Relaxed structures: P21/m TiS3(001) on P-3m1 Cs2PtC2(10-10)

5 cells of TiS3(001) on 3 of Cs2PtC2(10-10), with [100] along [0001]; the film is strained by +4.2% and −0.6% in the plane and −0.4% along its normal. The learned potential PET-MAD placed the film on the substrate, for up to three pairs of terminations. DFT then relaxed up to 6 Å on each side of the interface, with the rest of the substrate held and the rest of the film rigid, and the same atoms of each slab alone.

The interface (30 C, 30 Cs, 15 Pt, 90 S and 30 Ti atoms), relaxed in r2SCAN+rVV10:
195
Lattice="5.1987 0 0 0 16.9145 0 0 0 64" pbc="T T F"
Cs 3.608 2.839 7.575
Cs 3.608 8.478 7.575
Cs 3.608 14.116 7.575
Pt 0.29 0.009 9.136
C 2.255 0.009 9.147
Pt 0.29 5.648 9.136
C 2.255 5.647 9.147
Pt 0.29 11.286 9.136
C 2.255 11.285 9.147
C 3.522 0.014 9.167
C 3.522 5.652 9.167
C 3.522 11.29 9.167
Cs 1.432 2.823 10.821
Cs 1.432 8.461 10.821
Cs 1.432 14.1 10.821
Cs 3.76 0 12.39
Cs 3.76 5.638 12.39
Cs 3.76 11.276 12.39
Pt 0 2.819 14.018
C 1.965 2.819 14.018
C 3.234 2.819 14.018
Pt 0 8.457 14.018
C 1.965 8.457 14.018
C 3.234 8.457 14.018
Pt 0 14.095 14.018
C 1.965 14.095 14.018
C 3.234 14.095 14.018
Cs 1.439 0 15.645
Cs 1.439 5.638 15.645
Cs 1.439 11.276 15.645
Cs 3.76 2.819 17.273
Cs 3.76 8.457 17.273
Cs 3.76 14.095 17.273
Pt 0 0 18.9
C 1.965 0 18.9
C 3.234 0 18.9
Pt 0 5.638 18.9
C 1.965 5.638 18.9
C 3.234 5.638 18.9
Pt 0 11.276 18.9
C 1.965 11.276 18.9
C 3.234 11.276 18.9
Cs 1.439 2.819 20.528
Cs 1.439 8.457 20.528
Cs 1.439 14.095 20.528
Cs 3.76 0 22.156
Cs 3.76 5.638 22.156
Cs 3.76 11.276 22.156
Pt 0 2.819 23.783
C 1.965 2.819 23.783
C 3.234 2.819 23.783
Pt 0 8.457 23.783
C 1.965 8.457 23.783
C 3.234 8.457 23.783
Pt 0 14.095 23.783
C 1.965 14.095 23.783
C 3.234 14.095 23.783
Cs 1.428 5.628 25.395
Cs 1.431 11.279 25.387
Cs 1.414 16.912 25.428
Cs 3.704 8.443 27.029
Cs 3.702 2.79 27.089
Cs 3.7 14.105 27.081
C 1.866 5.627 28.613
C 3.137 5.628 28.633
Pt 5.1 5.628 28.609
C 1.849 11.257 28.594
C 3.12 11.258 28.615
Pt 5.082 11.258 28.592
Pt 0.032 16.9 28.7
C 1.995 16.9 28.709
C 3.269 16.9 28.726
Cs 1.403 8.457 30.322
Cs 1.391 2.927 30.517
Cs 1.393 13.935 30.489
S 4.918 1.58 33.431
S 2.881 4.973 33.411
S 4.925 4.971 33.414
S 4.911 8.354 33.434
S 2.88 11.736 33.407
S 4.925 11.741 33.411
S 4.918 15.131 33.435
S 2.874 1.572 33.453
S 2.867 8.352 33.478
S 2.874 15.136 33.459
Ti 3.902 3.283 34.946
Ti 3.902 13.424 34.947
Ti 3.905 6.651 34.96
Ti 3.904 10.058 34.957
Ti 3.907 16.813 34.975
S 1.295 3.281 35.784
S 1.294 6.66 35.787
S 1.294 10.049 35.786
S 1.295 13.427 35.784
S 1.294 16.812 35.791
S 3.901 1.595 36.709
S 3.898 4.968 36.706
S 3.902 8.355 36.703
S 3.897 11.74 36.705
S 3.901 15.114 36.709
Ti 1.293 1.587 37.556
Ti 1.293 4.97 37.556
Ti 1.293 8.353 37.556
Ti 1.293 11.736 37.556
Ti 1.293 15.119 37.556
S 2.322 3.259 39.049
S 2.322 6.642 39.049
S 2.322 10.025 39.049
S 2.322 13.408 39.049
S 2.322 16.791 39.049
S 0.282 3.307 39.073
S 0.282 6.689 39.073
S 0.282 10.072 39.073
S 0.282 13.455 39.073
S 0.282 16.838 39.073
S 1.683 1.6 42.144
S 3.722 1.572 42.111
S 1.683 4.983 42.144
S 3.722 4.955 42.111
S 3.722 8.338 42.111
S 1.683 8.366 42.144
S 1.683 11.749 42.144
S 3.722 11.721 42.111
S 1.683 15.132 42.144
S 3.722 15.104 42.111
Ti 2.713 3.279 43.633
Ti 2.713 6.661 43.633
Ti 2.713 10.044 43.633
Ti 2.713 13.427 43.633
Ti 2.713 16.81 43.633
S 0.105 3.28 44.489
S 0.105 6.663 44.489
S 0.105 10.046 44.489
S 0.105 13.428 44.489
S 0.105 16.811 44.489
S 2.708 1.587 45.396
S 2.708 4.97 45.396
S 2.708 8.352 45.396
S 2.708 11.735 45.396
S 2.708 15.118 45.396
Ti 0.108 1.587 46.253
Ti 0.108 4.97 46.253
Ti 0.108 8.353 46.253
Ti 0.108 11.736 46.253
Ti 0.108 15.119 46.253
S 1.137 3.259 47.746
S 1.137 6.642 47.746
S 1.137 10.025 47.746
S 1.137 13.408 47.746
S 1.137 16.791 47.746
S 4.296 3.307 47.77
S 4.296 6.689 47.77
S 4.296 10.072 47.77
S 4.296 13.455 47.77
S 4.296 16.838 47.77
S 0.498 1.6 50.841
S 2.538 1.572 50.809
S 0.498 4.983 50.841
S 2.538 4.955 50.809
S 2.538 8.338 50.809
S 0.498 8.366 50.841
S 0.498 11.749 50.841
S 2.538 11.721 50.809
S 0.498 15.132 50.841
S 2.538 15.104 50.809
Ti 1.528 3.279 52.33
Ti 1.528 6.661 52.33
Ti 1.528 10.044 52.33
Ti 1.528 13.427 52.33
Ti 1.528 16.81 52.33
S 4.127 3.279 53.182
S 4.127 6.662 53.182
S 4.127 10.045 53.182
S 4.127 13.428 53.182
S 4.127 16.811 53.182
S 1.528 1.586 54.078
S 1.528 4.969 54.078
S 1.528 8.352 54.078
S 1.528 11.735 54.078
S 1.528 15.118 54.078
Ti 4.126 1.589 54.936
Ti 4.126 4.972 54.936
Ti 4.126 8.355 54.936
Ti 4.126 11.738 54.936
Ti 4.126 15.12 54.936
S 3.106 3.288 56.435
S 5.146 3.271 56.44
S 3.106 6.671 56.435
S 5.146 6.654 56.44
S 5.146 10.036 56.44
S 3.106 10.054 56.435
S 3.106 13.437 56.435
S 5.146 13.419 56.44
S 3.106 16.82 56.435
S 5.146 16.802 56.44

The strained slab of P21/m TiS3(001) alone (90 S and 30 Ti atoms), relaxed in r2SCAN+rVV10:
120
Lattice="5.1987 0 0 0 16.9145 0 0 0 36" pbc="T T F"
S 2.864 1.59 6.505
S 4.903 1.582 6.5
S 2.864 4.973 6.505
S 4.903 4.965 6.5
S 4.903 8.348 6.5
S 2.864 8.356 6.505
S 2.864 11.739 6.505
S 4.903 11.731 6.5
S 2.864 15.121 6.505
S 4.903 15.114 6.5
Ti 3.886 3.278 8.005
Ti 3.886 6.66 8.005
Ti 3.886 10.043 8.005
Ti 3.886 13.426 8.005
Ti 3.886 16.809 8.005
S 1.282 3.278 8.852
S 1.282 6.661 8.852
S 1.282 10.044 8.852
S 1.282 13.427 8.852
S 1.282 16.81 8.852
S 3.884 1.586 9.769
S 3.884 4.969 9.769
S 3.884 8.352 9.769
S 3.884 11.735 9.769
S 3.884 15.117 9.769
Ti 1.28 1.585 10.614
Ti 1.28 4.968 10.614
Ti 1.28 8.351 10.614
Ti 1.28 11.734 10.614
Ti 1.28 15.117 10.614
S 0.27 3.305 12.131
S 2.309 3.257 12.107
S 2.309 6.64 12.107
S 0.27 6.688 12.131
S 2.309 10.023 12.107
S 0.27 10.07 12.131
S 2.309 13.406 12.107
S 0.27 13.453 12.131
S 0.27 16.836 12.131
S 2.309 16.789 12.107
S 1.67 1.598 15.202
S 3.71 1.57 15.17
S 1.67 4.981 15.202
S 3.71 4.953 15.17
S 3.71 8.336 15.17
S 1.67 8.364 15.202
S 1.67 11.747 15.202
S 3.71 11.719 15.17
S 1.67 15.13 15.202
S 3.71 15.102 15.17
Ti 2.701 3.277 16.691
Ti 2.701 6.66 16.691
Ti 2.701 10.042 16.691
Ti 2.701 13.425 16.691
Ti 2.701 16.808 16.691
S 0.092 3.278 17.548
S 0.092 6.661 17.548
S 0.092 10.043 17.548
S 0.092 13.426 17.548
S 0.092 16.809 17.548
S 2.695 1.585 18.454
S 2.695 4.968 18.454
S 2.695 8.351 18.454
S 2.695 11.733 18.454
S 2.695 15.116 18.454
Ti 0.095 1.585 19.311
Ti 0.095 4.968 19.311
Ti 0.095 8.351 19.311
Ti 0.095 11.734 19.311
Ti 0.095 15.117 19.311
S 1.124 3.257 20.805
S 4.283 3.305 20.829
S 1.124 6.64 20.805
S 4.283 6.688 20.829
S 1.124 10.023 20.805
S 4.283 10.07 20.829
S 1.124 13.406 20.805
S 4.283 13.453 20.829
S 1.124 16.789 20.805
S 4.283 16.836 20.829
S 0.485 1.598 23.899
S 2.525 1.57 23.867
S 0.485 4.981 23.899
S 2.525 4.953 23.867
S 2.525 8.336 23.867
S 0.485 8.364 23.899
S 0.485 11.747 23.899
S 2.525 11.719 23.867
S 0.485 15.13 23.899
S 2.525 15.102 23.867
Ti 1.516 3.277 25.388
Ti 1.516 6.66 25.388
Ti 1.516 10.042 25.388
Ti 1.516 13.425 25.388
Ti 1.516 16.808 25.388
S 4.114 3.277 26.24
S 4.114 6.66 26.24
S 4.114 10.043 26.24
S 4.114 13.426 26.24
S 4.114 16.809 26.24
S 1.516 1.584 27.136
S 1.516 4.967 27.136
S 1.516 8.35 27.136
S 1.516 11.733 27.136
S 1.516 15.116 27.136
Ti 4.113 1.587 27.994
Ti 4.113 4.97 27.994
Ti 4.113 8.353 27.994
Ti 4.113 11.736 27.994
Ti 4.113 15.118 27.994
S 3.094 3.286 29.493
S 5.133 3.269 29.498
S 3.094 6.669 29.493
S 5.133 6.652 29.498
S 5.133 10.034 29.498
S 3.094 10.052 29.493
S 3.094 13.435 29.493
S 5.133 13.417 29.498
S 3.094 16.818 29.493
S 5.133 16.8 29.498
